Relaxed crystal structures

Y2ReFe3 (R-3m), relaxed in r2SCAN:
{"group": "R-3m", "cell": {"a": 5.273, "c": 12.746}, "sites": [["Y", "6c", 0, 0, 0.3751], ["Fe", "9d", 0.5, 0, 0.5], ["Re", "3a", 0, 0, 0]]}

YFe3Ir2 (P6/mmm), relaxed in r2SCAN:
{"group": "P6/mmm", "cell": {"a": 5.315, "c": 4.022}, "sites": [["Y", "1a", 0, 0, 0], ["Ir", "2c", "1/3", "2/3", 0], ["Fe", "3g", 0.5, 0, 0.5]]}

YFeIr (Imma), relaxed in r2SCAN:
{"group": "Imma", "cell": {"a": 5.59, "b": 5.097, "c": 7.294}, "sites": [["Y", "4e", 0, 0.25, 0.6253], ["Fe", "4a", 0, 0, 0], ["Ir", "4c", 0.25, 0.25, 0.25]]}

YFeIr (Cmcm), relaxed in r2SCAN:
{"group": "Cmcm", "cell": {"a": 5.06, "b": 9.205, "c": 8.909}, "sites": [["Y", "8f", 0, 0.3329, 0.0648], ["Ir", "4a", 0, 0, 0], ["Ir", "4c", 0, 0.8211, 0.25], ["Fe", "8g", 0.2445, 0.0779, 0.25]]}

Y2Fe3Ir (P63/mmc), relaxed in r2SCAN:
{"group": "P6_3/mmc", "cell": {"a": 5.198, "c": 8.808}, "sites": [["Y", "4f", "1/3", "2/3", 0.063], ["Ir", "2a", 0, 0, 0], ["Fe", "6h", 0.834, 0.668, 0.25]]}

Y2Fe3Os (R-3m), relaxed in r2SCAN:
{"group": "R-3m", "cell": {"a": 5.213, "c": 13.045}, "sites": [["Y", "6c", 0, 0, 0.3751], ["Fe", "9d", 0.5, 0, 0.5], ["Os", "3a", 0, 0, 0]]}

YFeIr (P4122), relaxed in r2SCAN:
{"group": "P4_122", "cell": {"a": 5.253, "c": 7.541}, "sites": [["Y", "4c", 0.2573, 0.2573, 0.375], ["Fe", "4a", 0, 0.2398, 0], ["Ir", "4b", 0.5, 0.23, 0]]}

YZrFe2Ir2 (Imm2), relaxed in r2SCAN:
{"group": "Imm2", "cell": {"a": 5.503, "b": 4.989, "c": 7.244}, "sites": [["Y", "2a", 0, 0, 0.625], ["Zr", "2b", 0, 0.5, 0.3707], ["Fe", "4d", 0, 0.2496, 0], ["Ir", "4c", 0.2497, 0, 0.2496]]}

Y2Fe2CoIr (C2/m), relaxed in r2SCAN:
{"group": "C2/m", "cell": {"a": 9.15, "b": 5.201, "c": 5.377, "beta": 128}, "sites": [["Y", "4i", 0.3728, 0, 0.6228], ["Fe", "4e", 0.25, 0.25, 0], ["Co", "2c", 0, 0, 0.5], ["Ir", "2a", 0, 0, 0]]}

YScFe2CoIr (Cm), relaxed in r2SCAN:
{"group": "Cm", "cell": {"a": 9.016, "b": 5.112, "c": 5.279, "beta": 128.22}, "sites": [["Y", "2a", 0.373, 0, 0.623], ["Sc", "2a", 0.6269, 0, 0.3777], ["Fe", "4b", 0.2517, 0.2504, 0.0007], ["Co", "2a", -0.0005, 0, 0.4985], ["Ir", "2a", -0.001, 0, -0.0024]]}
